Relaxed structures from a DFT study of the Σ25 (534)[11-2] symmetric tilt grain boundary in CsCl-type RuAl

They can include metastable forms and reference structures, such as a clean host or a free molecule. Learned potentials proposed many of the starting structures, and made any amorphous part.

The cleaved cell (58 Al and 58 Ru atoms, net moment 6.4 μB), relaxed in r2SCAN:
116
Lattice="7.3069 0 0 -2.4356 8.6113 0 0 0 37.9784" pbc="T T F"
Al 1.826 6.757 7.026
Ru -0.655 2.344 7.123
Al 0.696 0.079 7.334
Ru 3.055 4.509 7.315
Al 4.09 2.198 7.697
Ru -0.6 6.518 7.711
Ru 5.543 0.091 8.044
Al 0.692 4.397 8.159
Ru 1.703 2.11 8.437
Al 4.248 6.391 8.535
Ru 5.513 4.074 8.744
Al 0.6 8.458 8.933
Ru 1.839 6.257 9.433
Al 6.688 1.875 9.558
Al 3.048 3.981 9.777
Ru -1.809 8.257 9.804
Ru 4.23 1.73 10.186
Al -0.61 6.02 10.218
Al 3.055 8.132 10.631
Ru 0.607 3.813 10.656
Al 1.818 1.563 11.004
Ru 4.266 5.862 11.024
Al 5.471 3.633 11.434
Ru 0.611 7.94 11.484
Al 1.829 5.699 11.935
Ru 6.699 1.389 11.965
Ru 3.041 3.447 12.29
Al -1.828 7.736 12.306
Al 4.26 1.222 12.747
Ru -0.609 5.506 12.764
Al 0.626 3.304 13.191
Ru 3.043 7.598 13.167
Ru 1.812 1.04 13.531
Al 4.25 5.353 13.528
Ru 5.496 3.121 14.023
Al 0.623 7.417 14.054
Al 6.7 0.874 14.49
Ru 1.83 5.191 14.475
Al 3.019 2.906 14.792
Ru -1.826 7.237 14.823
Ru 4.294 0.709 15.3
Al -0.576 5.018 15.355
Ru 0.597 2.79 15.737
Al 3.043 7.094 15.706
Al 1.82 0.554 15.962
Ru 4.24 4.783 16.018
Al 5.535 2.603 16.616
Ru 0.629 6.934 16.713
Al 1.806 4.639 17.01
Ru 6.726 0.359 17.079
Al 5.384 6.608 17.191
Ru 3.041 2.36 17.323
Al 4.359 0.22 17.834
Ru -0.566 4.503 18.107
Al 0.605 2.257 18.226
Ru 3.012 6.505 18.3
Al 4.234 4.256 18.378
Ru -0.631 8.436 18.42
Al 2.98 1.768 19.62
Ru 5.498 2.192 19.62
Ru 1.918 4.078 19.621
Al 0.764 6.34 19.613
Ru 5.441 6.33 19.624
Al 4.107 8.507 19.618
Ru -0.626 8.428 20.841
Al 4.234 4.246 20.863
Ru 3.015 6.499 20.931
Al 0.603 2.261 21.015
Ru -0.566 4.508 21.136
Al 4.369 0.219 21.412
Ru 3.039 2.35 21.917
Al 5.378 6.596 22.057
Ru 6.736 0.355 22.158
Al 1.807 4.634 22.234
Ru 0.619 6.933 22.519
Al 5.538 2.596 22.611
Ru 4.241 4.769 23.222
Al 1.823 0.555 23.298
Ru 0.593 2.786 23.507
Al 3.038 7.085 23.511
Ru 4.305 0.71 23.948
Al -0.58 5.012 23.906
Ru -1.827 7.234 24.42
Al 3.012 2.899 24.453
Al 6.72 0.874 24.773
Ru 1.833 5.186 24.77
Ru 5.49 3.088 25.21
Al 0.618 7.417 25.187
Ru 1.821 1.034 25.73
Al 4.267 5.34 25.702
Al 0.618 3.302 26.048
Ru 3.042 7.587 26.019
Al 4.261 1.216 26.546
Ru -0.602 5.534 26.488
Ru 3.056 3.446 26.953
Al -1.845 7.749 26.961
Ru 6.699 1.402 27.322
Al 1.84 5.715 27.328
Al 5.486 3.612 27.757
Ru 0.572 7.926 27.784
Al 1.834 1.572 28.225
Ru 4.279 5.843 28.187
Al 3.033 8.072 28.419
Ru 0.626 3.849 28.547
Al -0.616 6.044 29.04
Ru 4.303 1.657 29.239
Al 3.032 3.973 29.445
Ru -1.953 8.302 29.542
Al -0.517 1.983 29.815
Ru 1.893 6.287 29.931
Ru 5.493 4.101 30.265
Al 0.437 8.393 30.274
Ru 1.84 2.095 30.676
Al 4.35 6.27 30.652
Ru 3.002 8.541 30.849
Al 0.613 4.346 30.952
